Relaxed structures from a DFT study of aniline adsorbed on amorphous Si3N4 with 4.3 NH2 and 4.3 NH per nm²

They can include metastable forms and reference structures, such as a clean host or a free molecule. Learned potentials proposed many of the starting structures, and made any amorphous part.

A slab (C6H35N47Si31), relaxed in r2SCAN+rVV10 with the first 39 atoms held:
119
Lattice="10.7284 0 0 0.5929 10.8538 0 0 0 30" pbc="T T F"
H 2.188 4.547 5
H 5.754 2.33 5.18
H 10.494 4.261 5.169
H 3.997 7.335 5.398
H 6.981 8.052 5.417
H 3.483 2.948 5.589
H 6.258 10.457 5.727
H 5.228 4.859 5.786
Si 1.007 4.577 5.898
H 1.956 8.568 6.009
H 10.335 1.802 6.179
N 3.734 6.919 6.282
Si 5.192 1.868 6.478
N 3.711 2.662 6.536
N 8.811 6.255 6.483
H 2.967 10.382 6.474
N 5.474 0.144 6.553
H 8.732 0.884 6.606
H 11.187 8.916 6.608
N 0.959 6.191 6.706
Si 7.428 7.49 6.714
N 8.138 0.096 6.828
Si 4.791 5.75 6.882
Si 2.231 7.385 6.867
N 10.335 8.554 7.019
N 1.193 3.546 7.276
Si 10.277 6.88 7.401
N 3.258 10.443 7.433
Si 10.619 2.415 7.501
N 6.178 6.616 7.522
Si 6.697 0.455 7.707
N 6.376 2.136 7.84
Si 2.889 3.427 7.774
Si 9.291 9.658 7.783
Si 8.696 4.95 7.914
N 7.897 8.588 7.904
N 9.094 3.269 7.985
N 3.942 4.813 8.137
N 2.371 7.853 8.543
Si 2.257 0.793 8.618
N 0.536 1.143 8.573
Si 3.484 9.261 8.631
Si 7.497 3.029 8.839
N 9.803 5.959 8.786
N 7.273 4.739 8.89
N 3.079 2.258 8.992
N 4.978 8.628 9.005
Si 6.638 8.912 9.039
Si 6.426 6.2 9.218
N 7.096 10.528 9.336
N 9.641 10.527 9.319
Si 3.918 5.1 9.82
N 3.416 10.557 9.811
Si 10.517 0.278 9.911
Si 1.963 7.066 10.099
N 7.04 7.589 10.098
N 5.013 6.284 10.249
N 2.292 5.346 10.264
Si 10.034 5.741 10.448
N 7.788 2.461 10.464
Si 8.414 10.339 10.504
Si 3.648 2.448 10.615
N 4.633 3.791 10.592
Si 4.704 7.945 10.621
N 0.951 9.691 10.627
N 10.53 4.113 10.831
N 11.107 7.054 10.753
N 3.031 7.993 11.14
N 4.73 1.27 11.238
N 10.466 1.356 11.297
Si 9.428 2.786 11.29
Si 4.367 10.707 11.268
Si 1.468 4.262 11.394
Si 10.628 8.568 11.415
N 8.951 8.868 11.379
Si 6.435 1.783 11.53
H 5.064 4.039 11.475
N 8.718 6.019 11.503
N 2.22 2.694 11.569
Si 7.911 7.506 11.556
N 5.26 9.283 11.592
Si 2.144 9.364 11.835
N 7.354 0.386 11.895
Si 1.268 1.412 12.246
H 8.619 5.342 12.253
N 2.932 10.831 12.323
H 5.695 9.098 12.491
H 7.641 10.609 12.628
N 6.194 2.84 12.854
N 8.999 3.243 12.912
N 0.867 8.776 12.881
N 1.621 4.977 12.952
N 7.025 7.617 13.03
H 6.855 3.545 13.137
H 1.298 5.928 13.06
H 5.316 2.858 13.345
H 6.453 6.832 13.313
H 9.849 3.447 13.431
H 8.85 0.397 13.504
H 8.497 2.549 13.453
H 1.013 8.039 13.557
H 1.346 4.404 13.739
N 0.819 1.897 13.839
H 7.517 7.981 13.838
H 10.512 10.11 14.02
H 10.782 1.383 14.27
N 9.783 10.758 14.327
H 1.604 1.882 14.48
H 6.705 0.807 14.618
C 8.758 10.129 15.021
C 7.479 10.704 15.098
H 9.967 8.465 15.648
C 8.98 8.914 15.687
C 6.459 10.068 15.79
H 5.477 10.526 15.824
C 7.955 8.294 16.389
C 6.683 8.857 16.438
H 8.152 7.356 16.894
H 5.885 8.366 16.979

A slab (C6H35N47Si31), relaxed in r2SCAN+rVV10 with the first 39 atoms held:
119
Lattice="10.7284 0 0 0.5929 10.8538 0 0 0 30" pbc="T T F"
H 2.188 4.547 5
H 5.754 2.33 5.18
H 10.494 4.261 5.169
H 3.997 7.335 5.398
H 6.981 8.052 5.417
H 3.483 2.948 5.589
H 6.258 10.457 5.727
H 5.228 4.859 5.786
Si 1.007 4.577 5.898
H 1.956 8.568 6.009
H 10.335 1.802 6.179
N 3.734 6.919 6.282
Si 5.192 1.868 6.478
N 3.711 2.662 6.536
N 8.811 6.255 6.483
H 2.967 10.382 6.474
N 5.474 0.144 6.553
H 8.732 0.884 6.606
H 11.187 8.916 6.608
N 0.959 6.191 6.706
Si 7.428 7.49 6.714
N 8.138 0.096 6.828
Si 4.791 5.75 6.882
Si 2.231 7.385 6.867
N 10.335 8.554 7.019
N 1.193 3.546 7.276
Si 10.277 6.88 7.401
N 3.258 10.443 7.433
Si 10.619 2.415 7.501
N 6.178 6.616 7.522
Si 6.697 0.455 7.707
N 6.376 2.136 7.84
Si 2.889 3.427 7.774
Si 9.291 9.658 7.783
Si 8.696 4.95 7.914
N 7.897 8.588 7.904
N 9.094 3.269 7.985
N 3.942 4.813 8.137
N 2.371 7.853 8.543
Si 2.253 0.796 8.613
N 0.532 1.14 8.566
Si 3.472 9.263 8.638
Si 7.493 3.032 8.844
N 9.795 5.971 8.789
N 7.275 4.749 8.897
N 3.075 2.258 8.991
N 4.973 8.64 8.993
Si 6.624 8.927 9.008
Si 6.407 6.201 9.217
N 7.1 10.53 9.338
N 9.648 10.514 9.305
Si 3.918 5.08 9.828
N 3.393 10.562 9.814
Si 10.52 0.265 9.901
Si 1.996 7.069 10.112
N 6.957 7.632 10.134
N 4.998 6.277 10.234
N 2.298 5.341 10.275
Si 10.053 5.743 10.446
N 7.778 2.463 10.464
Si 8.428 10.301 10.488
Si 3.643 2.435 10.619
N 4.629 3.776 10.607
Si 4.766 7.949 10.628
N 0.953 9.679 10.626
N 10.527 4.108 10.806
N 0.408 7.041 10.764
N 3.069 8.019 11.143
N 4.722 1.242 11.224
N 10.449 1.349 11.278
Si 9.426 2.782 11.269
N 8.962 8.822 11.32
Si 4.328 10.701 11.281
Si 1.463 4.251 11.394
Si 10.636 8.552 11.412
Si 6.429 1.747 11.53
H 5.052 3.994 11.506
N 8.745 6.026 11.518
N 2.204 2.676 11.568
Si 7.904 7.486 11.553
N 5.222 9.278 11.698
H 6.186 9.576 11.826
N 7.268 0.283 11.856
Si 2.132 9.356 11.853
H 8.521 5.262 12.148
Si 1.245 1.393 12.236
N 2.91 10.827 12.334
N 6.204 2.844 12.815
H 8.169 10.848 12.774
N 9.024 3.249 12.898
N 0.84 8.788 12.887
N 1.572 4.933 12.964
H 6.973 3.415 13.131
H 1.208 5.857 13.133
N 7.072 7.502 13.063
H 6.177 7.965 13.157
H 9.853 3.597 13.371
H 8.61 2.541 13.496
H 5.592 2.573 13.571
H 7.069 6.632 13.576
H 0.967 8.078 13.596
N 0.766 1.804 13.843
H 1.436 4.315 13.751
H 10.585 1.461 14.119
H 8.325 8.903 14.153
H 9.814 9.716 14.357
H 1.442 1.532 14.545
N 8.856 9.606 14.659
H 6.225 9.862 14.747
C 6.767 10.707 15.158
C 8.173 10.689 15.153
H 4.399 0.914 15.674
C 5.483 0.934 15.68
C 8.255 0.947 15.683
H 9.339 0.929 15.741
C 6.159 2.037 16.198
C 7.55 2.029 16.192
H 5.613 2.878 16.606
H 8.098 2.87 16.604

A slab (C6H35N47Si31), relaxed in r2SCAN+rVV10 with the first 39 atoms held:
119
Lattice="10.7284 0 0 0.5929 10.8538 0 0 0 30" pbc="T T F"
H 2.188 4.547 5
H 5.754 2.33 5.18
H 10.494 4.261 5.169
H 3.997 7.335 5.398
H 6.981 8.052 5.417
H 3.483 2.948 5.589
H 6.258 10.457 5.727
H 5.228 4.859 5.786
Si 1.007 4.577 5.898
H 1.956 8.568 6.009
H 10.335 1.802 6.179
N 3.734 6.919 6.282
Si 5.192 1.868 6.478
N 3.711 2.662 6.536
N 8.811 6.255 6.483
H 2.967 10.382 6.474
N 5.474 0.144 6.553
H 8.732 0.884 6.606
H 11.187 8.916 6.608
N 0.959 6.191 6.706
Si 7.428 7.49 6.714
N 8.138 0.096 6.828
Si 4.791 5.75 6.882
Si 2.231 7.385 6.867
N 10.335 8.554 7.019
N 1.193 3.546 7.276
Si 10.277 6.88 7.401
N 3.258 10.443 7.433
Si 10.619 2.415 7.501
N 6.178 6.616 7.522
Si 6.697 0.455 7.707
N 6.376 2.136 7.84
Si 2.889 3.427 7.774
Si 9.291 9.658 7.783
Si 8.696 4.95 7.914
N 7.897 8.588 7.904
N 9.094 3.269 7.985
N 3.942 4.813 8.137
N 2.371 7.853 8.543
Si 2.256 0.798 8.612
N 0.535 1.136 8.559
Si 3.478 9.264 8.636
Si 7.497 3.029 8.837
N 9.8 5.962 8.788
N 7.273 4.74 8.891
N 3.072 2.262 8.998
N 4.98 8.656 9.043
Si 6.645 8.912 9.038
Si 6.42 6.197 9.216
N 7.102 10.527 9.345
N 9.645 10.519 9.313
Si 3.916 5.093 9.823
N 3.405 10.563 9.809
Si 10.525 0.263 9.898
Si 1.96 7.067 10.107
N 7.032 7.586 10.092
N 5.003 6.285 10.235
N 2.29 5.344 10.269
N 7.792 2.455 10.451
Si 10.029 5.742 10.451
Si 8.425 10.333 10.507
Si 3.656 2.446 10.621
N 4.629 3.793 10.602
Si 4.705 7.936 10.635
N 0.958 9.673 10.612
N 10.521 4.106 10.814
N 11.105 7.051 10.765
N 4.743 1.254 11.218
N 3.032 7.985 11.158
N 10.486 1.351 11.27
Si 9.43 2.765 11.272
Si 4.372 10.702 11.251
Si 1.454 4.251 11.377
Si 10.622 8.572 11.427
N 8.943 8.853 11.36
Si 6.453 1.77 11.537
H 5.08 4.015 11.486
N 8.726 6.021 11.526
Si 7.898 7.498 11.547
N 2.225 2.695 11.585
N 5.264 9.261 11.656
Si 2.132 9.362 11.844
N 7.398 0.391 11.891
Si 1.272 1.394 12.232
H 8.537 5.271 12.186
N 2.949 10.82 12.322
H 5.177 9.068 12.649
H 7.879 10.687 12.724
N 6.189 2.857 12.813
N 9.005 3.216 12.896
N 1.549 4.992 12.944
N 0.845 8.816 12.879
H 1.111 5.903 13.012
N 7.002 7.443 13.038
H 6.887 3.493 13.164
H 8.511 2.506 13.424
H 5.405 2.749 13.439
H 9.844 3.442 13.42
H 6.886 8.318 13.53
H 3.497 5.604 13.557
H 5.022 6.391 13.637
H 0.944 8.172 13.65
H 1.234 4.403 13.707
H 7.411 6.779 13.683
N 0.786 1.822 13.837
N 4.327 5.823 14.103
H 10.703 1.31 14.163
H 1.527 1.683 14.515
H 3.061 3.583 14.711
C 4.801 4.826 14.919
C 4.032 3.676 15.182
H 6.65 5.821 15.396
C 6.059 4.922 15.537
C 4.522 2.665 15.995
H 3.912 1.785 16.171
C 6.542 3.899 16.338
C 5.785 2.755 16.573
H 7.521 4.003 16.793
H 6.165 1.96 17.201

A slab (C6H35N47Si31), relaxed in r2SCAN+rVV10 with the first 39 atoms held:
119
Lattice="10.7284 0 0 0.5929 10.8538 0 0 0 30" pbc="T T F"
H 2.188 4.547 5
H 5.754 2.33 5.18
H 10.494 4.261 5.169
H 3.997 7.335 5.398
H 6.981 8.052 5.417
H 3.483 2.948 5.589
H 6.258 10.457 5.727
H 5.228 4.859 5.786
Si 1.007 4.577 5.898
H 1.956 8.568 6.009
H 10.335 1.802 6.179
N 3.734 6.919 6.282
Si 5.192 1.868 6.478
N 3.711 2.662 6.536
N 8.811 6.255 6.483
H 2.967 10.382 6.474
N 5.474 0.144 6.553
H 8.732 0.884 6.606
H 11.187 8.916 6.608
N 0.959 6.191 6.706
Si 7.428 7.49 6.714
N 8.138 0.096 6.828
Si 4.791 5.75 6.882
Si 2.231 7.385 6.867
N 10.335 8.554 7.019
N 1.193 3.546 7.276
Si 10.277 6.88 7.401
N 3.258 10.443 7.433
Si 10.619 2.415 7.501
N 6.178 6.616 7.522
Si 6.697 0.455 7.707
N 6.376 2.136 7.84
Si 2.889 3.427 7.774
Si 9.291 9.658 7.783
Si 8.696 4.95 7.914
N 7.897 8.588 7.904
N 9.094 3.269 7.985
N 3.942 4.813 8.137
N 2.371 7.853 8.543
Si 2.253 0.796 8.613
N 0.532 1.14 8.566
Si 3.472 9.263 8.638
Si 7.493 3.032 8.844
N 9.796 5.97 8.79
N 7.275 4.749 8.896
N 3.073 2.259 8.993
N 4.974 8.641 8.992
Si 6.624 8.928 9.007
Si 6.407 6.201 9.217
N 7.099 10.53 9.335
N 9.649 10.515 9.303
Si 3.918 5.081 9.827
N 3.392 10.562 9.814
Si 10.521 0.264 9.901
Si 1.995 7.071 10.112
N 6.954 7.633 10.137
N 4.998 6.276 10.235
N 2.298 5.342 10.275
Si 10.053 5.744 10.448
N 7.78 2.466 10.464
Si 8.428 10.305 10.486
Si 3.645 2.435 10.619
N 4.629 3.776 10.605
Si 4.768 7.949 10.625
N 0.953 9.679 10.626
N 10.528 4.109 10.815
N 0.407 7.043 10.766
N 3.071 8.02 11.142
N 4.723 1.241 11.224
N 10.453 1.349 11.278
Si 9.425 2.78 11.27
N 8.962 8.823 11.317
Si 4.328 10.702 11.28
Si 1.465 4.254 11.395
Si 10.636 8.555 11.417
Si 6.432 1.744 11.533
H 5.057 3.993 11.502
N 8.742 6.026 11.518
N 2.208 2.68 11.573
Si 7.907 7.489 11.554
N 5.224 9.278 11.698
H 6.189 9.579 11.812
N 7.275 0.286 11.853
Si 2.132 9.355 11.853
Si 1.247 1.396 12.232
H 8.533 5.267 12.159
N 2.911 10.827 12.334
N 6.2 2.847 12.813
H 8.196 10.825 12.762
N 9.015 3.236 12.901
N 0.845 8.786 12.887
N 1.587 4.95 12.961
H 6.958 3.433 13.126
H 1.234 5.884 13.104
N 7.077 7.507 13.073
H 6.169 7.949 13.143
H 9.858 3.52 13.392
H 8.574 2.518 13.467
H 5.568 2.593 13.559
H 7.059 6.62 13.559
H 0.972 8.077 13.596
N 0.762 1.826 13.838
H 1.4 4.35 13.751
H 10.656 1.349 14.155
H 8.12 9.049 14.197
H 5.887 9.959 14.4
H 1.492 1.668 14.522
N 8.526 9.92 14.529
H 9.502 9.885 14.771
C 6.319 10.786 14.952
C 7.117 0.002 15.123
H 3.834 0.838 15.312
C 4.904 0.922 15.467
C 7.649 1.097 15.821
H 8.723 1.162 15.973
C 5.435 2.009 16.156
C 6.814 2.083 16.327
H 4.789 2.78 16.555
H 7.248 2.917 16.866
